Relaxed crystal structures

Sr2Zn3O5 (Immm), relaxed in r2SCAN:
{"group": "Immm", "cell": {"a": 3.361, "b": 4.2, "c": 18.297}, "sites": [["Sr", "4i", 0, 0, 0.3932], ["Zn", "2a", 0, 0, 0], ["Zn", "4i", 0, 0, 0.2146], ["O", "2d", 0.5, 0, 0.5], ["O", "4i", 0, 0, 0.1061], ["O", "4j", 0.5, 0, 0.2777]]}

K4ZnO3 (Cc), relaxed in r2SCAN:
{"group": "Cc", "cell": {"a": 6.545, "b": 11.576, "c": 10.025, "beta": 123.03}, "sites": [["Zn", "4a", 0.013, 0.0834, 0.02], ["O", "4a", 0.2367, 0.0974, -0.0402], ["O", "4a", 0.9812, 0.2125, 0.1307], ["O", "4a", 0.7774, -0.0342, -0.0342], ["K", "4a", 0.2337, 0.5626, 0.1927], ["K", "4a", -0.1088, 0.788, 0.1501], ["K", "4a", 0.4688, 0.1431, 0.8263], ["K", "4a", -0.164, 0.3825, 0.9137]]}

K4ZnO3 (P-1), relaxed in r2SCAN:
{"group": "P-1", "cell": {"a": 6.916, "b": 8.788, "c": 10.926, "alpha": 77.59, "beta": 89.21, "gamma": 70.69}, "sites": [["K", "2i", 0.0086, 0.4672, 0.1984], ["K", "2i", 0.1217, 0.9103, 0.667], ["K", "2i", 0.1272, 0.0838, 0.8836], ["K", "2i", 0.1892, 0.3553, 0.584], ["K", "2i", 0.2784, 0.6565, 0.9868], ["K", "2i", 0.3383, 0.1235, 0.3782], ["K", "2i", 0.3951, 0.8652, 0.2057], ["K", "2i", 0.4782, 0.5575, 0.7046], ["Zn", "2i", 0.2137, 0.7196, 0.4399], ["Zn", "2i", 0.3337, 0.2304, 0.0608], ["O", "2i", 0.0586, 0.6793, 0.5807], ["O", "2i", 0.1058, 0.1585, 0.1088], ["O", "2i", 0.142, 0.6875, 0.2828], ["O", "2i", 0.3541, 0.3635, 0.9032], ["O", "2i", 0.4255, 0.8015, 0.4673], ["O", "2i", 0.4424, 0.8344, 0.8179]]}

K16O7(O2) (I4/mmm), relaxed in r2SCAN:
{"group": "I4/mmm", "cell": {"a": 9.134, "c": 12.891}, "sites": [["O", "4e", 0, 0, 0.0585], ["O", "2b", 0, 0, 0.5], ["O", "4c", 0, 0.5, 0], ["O", "8f", 0.25, 0.25, 0.25], ["K", "16n", 0, 0.2614, 0.1306], ["K", "16n", 0, 0.2473, 0.3756]]}

Sr4Zn3Si3O13 (P-43n), relaxed in r2SCAN:
{"group": "P-43n", "cell": {"a": 9.118}, "sites": [["Sr", "8e", 0.1568, 0.1568, 0.1568], ["Zn", "6c", 0.25, 0.5, 0], ["Si", "6d", 0.25, 0, 0.5], ["O", "24i", 0.1543, 0.1284, 0.4199], ["O", "2a", 0, 0, 0]]}

Sr4Zn2Ta2O11 (Cm), relaxed in r2SCAN:
{"group": "Cm", "cell": {"a": 7.971, "b": 8.064, "c": 7.979, "beta": 90.29}, "sites": [["Sr", "4b", 0, 0.2455, 0], ["Sr", "4b", 0.011, 0.254, 0.5187], ["Zn", "2a", 0.2556, 0, 0.2748], ["Zn", "2a", 0.7508, 0, 0.7785], ["Ta", "2a", 0.2549, 0, 0.7624], ["Ta", "2a", 0.7498, 0, 0.2508], ["O", "2a", 0.0046, 0, 0.798], ["O", "2a", 0.2076, 0, 0.5267], ["O", "2a", 0.2903, 0, 0.0156], ["O", "2a", 0.5018, 0, 0.7228], ["O", "2a", 0.5153, 0, 0.3208], ["O", "2a", 0.7032, 0, 0.0237], ["O", "2a", 0.9962, 0, 0.2284], ["O", "4b", 0.2561, 0.2477, 0.7668], ["O", "4b", 0.2638, 0.2752, 0.3261]]}

Sr2ZnO3 (Imm2), relaxed in r2SCAN:
{"group": "Imm2", "cell": {"a": 3.971, "b": 12.932, "c": 3.498}, "sites": [["Sr", "4d", 0, 0.3498, 0], ["Zn", "2a", 0, 0, -0.0003], ["O", "2b", 0, 0.5, 0.5462], ["O", "4d", 0, 0.1567, -0.036]]}

Ba2ZnO3 (Imm2), relaxed in r2SCAN:
{"group": "Imm2", "cell": {"a": 4.275, "b": 13.167, "c": 3.766}, "sites": [["Ba", "4d", 0, 0.3525, 0], ["Zn", "2a", 0, 0, -0.0136], ["O", "2b", 0, 0.5, 0.5446], ["O", "4d", 0, 0.1474, -0.0591]]}

Sr26Zn12HfO40 (Cm), relaxed in r2SCAN:
{"group": "Cm", "cell": {"a": 18.26, "b": 13.049, "c": 13.786, "beta": 133.62}, "sites": [["Hf", "2a", 0.9948, 0, 0.9983], ["Zn", "2a", 0.2414, 0, 0.0819], ["Zn", "2a", 0.4651, 0, 0.1564], ["Zn", "2a", 0.6923, 0, 0.2303], ["Zn", "2a", 0.9227, 0, 0.3074], ["Zn", "2a", 0.1524, 0, 0.3817], ["Zn", "2a", 0.3897, 0, 0.4668], ["Zn", "2a", 0.616, 0, 0.5391], ["Zn", "2a", 0.8462, 0, 0.6172], ["Zn", "2a", 0.0814, 0, 0.6934], ["Zn", "2a", 0.3081, 0, 0.7669], ["Zn", "2a", 0.5381, 0, 0.8469], ["Zn", "2a", 0.767, 0, 0.9201], ["Sr", "4b", -0.0001, 0.351, -0.0006], ["Sr", "4b", 0.2312, 0.3512, 0.0774], ["Sr", "4b", 0.4573, 0.343, 0.1558], ["Sr", "4b", 0.7016, 0.3502, 0.231], ["Sr", "4b", 0.9291, 0.3507, 0.3125], ["Sr", "4b", 0.1555, 0.3487, 0.383], ["Sr", "4b", 0.3867, 0.3509, 0.4639], ["Sr", "4b", 0.6144, 0.3515, 0.5384], ["Sr", "4b", 0.8468, 0.3479, 0.614], ["Sr", "4b", 0.0756, 0.3485, 0.6926], ["Sr", "4b", 0.3004, 0.3418, 0.7621], ["Sr", "4b", 0.5509, 0.3507, 0.8546], ["Sr", "4b", 0.7741, 0.3513, 0.9254], ["O", "2a", 0.1159, 0, 0.0382], ["O", "2a", 0.0404, 0, 0.1795], ["O", "2a", 0.3234, 0, 0.2813], ["O", "2a", 0.5377, 0, 0.3489], ["O", "2a", 0.7566, 0, 0.4173], ["O", "2a", -0.0093, 0, 0.4992], ["O", "2a", 0.2136, 0, 0.5681], ["O", "2a", 0.4477, 0, 0.6511], ["O", "2a", 0.6684, 0, 0.7174], ["O", "2a", 0.8862, 0, 0.7965], ["O", "2a", 0.165, 0, 0.8843], ["O", "2a", 0.3814, 0, 0.9605], ["O", "2a", 0.604, 0, 0.0348], ["O", "2a", 0.8293, 0, 0.1103], ["O", "4b", 0.9927, 0.16, 0.9975], ["O", "4b", 0.2473, 0.1639, 0.083], ["O", "4b", 0.472, 0.1549, 0.1593], ["O", "4b", 0.7014, 0.1589, 0.2332], ["O", "4b", 0.9329, 0.1558, 0.3141], ["O", "4b", 0.1653, 0.1534, 0.3812], ["O", "4b", 0.3914, 0.1598, 0.4658], ["O", "4b", 0.6239, 0.1619, 0.5386], ["O", "4b", 0.8622, 0.1517, 0.627], ["O", "4b", 0.0849, 0.1597, 0.6961], ["O", "4b", 0.3154, 0.154, 0.769], ["O", "4b", 0.5471, 0.1591, 0.8502], ["O", "4b", 0.7758, 0.1539, 0.9229]]}

Ba4ZnO5 (Imm2), relaxed in r2SCAN:
{"group": "Imm2", "cell": {"a": 4.082, "b": 24.316, "c": 3.858}, "sites": [["Ba", "4d", 0, 0.4186, 0], ["Ba", "4d", 0, 0.1938, -0.0085], ["Zn", "2a", 0, 0, -0.0047], ["O", "2b", 0, 0.5, 0.5606], ["O", "4d", 0, 0.0821, -0.0552], ["O", "4d", 0, 0.3049, -0.0317]]}

Ba3ZnO4 (Pmm2), relaxed in r2SCAN:
{"group": "Pmm2", "cell": {"a": 4.135, "b": 9.359, "c": 3.839}, "sites": [["Ba", "2h", 0.5, 0.2094, 0.5], ["Ba", "1b", 0, 0.5, -0.0058], ["Zn", "1a", 0, 0, -0.0075], ["O", "1c", 0.5, 0, 0.0497], ["O", "2g", 0, 0.2125, -0.0535], ["O", "1d", 0.5, 0.5, 0.4617]]}

Ba3ZnO4 (Cmm2), relaxed in r2SCAN:
{"group": "Cmm2", "cell": {"a": 8.277, "b": 18.937, "c": 3.809}, "sites": [["Ba", "4e", 0, 0.2484, 0], ["Ba", "8f", 0.2443, 0.3946, 0.4972], ["Zn", "2a", 0, 0, 0.0093], ["Zn", "2b", 0, 0.5, 0.9952], ["O", "4c", 0.25, 0.25, 0.5202], ["O", "4d", 0.2705, 0, 0.9612], ["O", "4e", 0, 0.0995, 0.0334], ["O", "4e", 0, 0.3839, 0.0424]]}

Ba3ZnO4 (Pmc21), relaxed in r2SCAN:
{"group": "Pmc2_1", "cell": {"a": 8.964, "b": 5.873, "c": 5.778}, "sites": [["Ba", "4c", 0.2057, 0.2378, 0.515], ["Ba", "2b", 0.5, 0.2527, 0.0184], ["Zn", "2a", 0, 0.2256, 0.0119], ["O", "2a", 0, 0.0066, 0.267], ["O", "4c", 0.2094, 0.3205, 1.0073], ["O", "2b", 0.5, 0.1986, 0.4925]]}

Ba3ZnO4 (P4/mmm), relaxed in r2SCAN:
{"group": "P4/mmm", "cell": {"a": 8.171, "c": 9.081}, "sites": [["Ba", "2g", 0, 0, 0.1939], ["Ba", "2h", 0.5, 0.5, 0.2157], ["Ba", "4i", 0, 0.5, 0.2058], ["Ba", "4k", 0.2495, 0.2495, 0.5], ["Zn", "4j", 0.2381, 0.2381, 0], ["O", "4l", 0.2666, 0, 0], ["O", "8r", 0.2733, 0.2733, 0.212], ["O", "1b", 0, 0, 0.5], ["O", "1d", 0.5, 0.5, 0.5], ["O", "2e", 0, 0.5, 0.5]]}
